Relaxed point defects in LuSc2P3 (P-3m1)

Each is one defect in a periodic cell, named by the atoms that it adds and removes. Nearby atoms may have rearranged, and its site needn't be the most stable one. Unless it was free, the lattice is the bulk crystal's, which may come from another functional.

One interstitial H atom (HLu8P24Sc16), relaxed in r2SCAN with the lattice free:
49
Lattice="3.8175 6.612 0 0 -13.2241 0 0 26.4482 -18.6134" pbc="T T T"
Lu 0.008 26.447 -18.61
P 0.008 15.421 -16.981
P 1.922 18.736 -16.981
P 0.008 22.039 -17.022
P 1.912 25.348 -16.981
Sc 0.008 10.96 -15.504
Sc 1.968 14.355 -15.504
Sc 0.008 17.631 -15.489
Sc 1.866 20.967 -15.504
P 0.008 13.223 -14.059
P 1.916 16.53 -13.961
P 0.008 19.834 -13.961
P 1.918 23.142 -13.961
H 0.008 13.223 -12.586
Sc 0.008 8.815 -12.438
Sc 1.969 12.091 -12.428
Sc 0.008 15.487 -12.428
Sc 1.865 18.704 -12.428
P 0.008 4.407 -10.911
P 1.919 7.712 -10.935
P 0.008 11.021 -10.935
P 1.915 14.324 -10.935
Lu 0.008 6.618 -9.29
Lu 1.911 9.914 -9.29
Lu 0.008 13.223 -9.3
Lu 1.923 16.526 -9.29
P 0.008 2.203 -7.688
P 1.917 5.509 -7.688
P 0.008 8.815 -7.685
P 1.917 12.121 -7.688
Sc 0.008 -2.203 -6.165
Sc 1.916 1.1 -6.165
Sc 0.008 4.407 -6.166
Sc 1.918 7.712 -6.165
P 0.008 -0.001 -4.652
P 1.917 3.305 -4.652
P 0.008 6.611 -4.652
P 1.917 9.917 -4.652
Sc 0.008 -4.409 -3.135
Sc 1.915 -1.102 -3.137
Sc 0.008 2.201 -3.137
Sc 1.919 5.511 -3.137
P 0.008 -8.817 -1.621
P 1.917 -5.511 -1.617
P 0.008 -2.204 -1.617
P 1.917 1.101 -1.617
Lu 0.008 -6.622 -0.014
Lu 1.925 -3.302 -0.014
Lu 1.909 3.31 -0.014
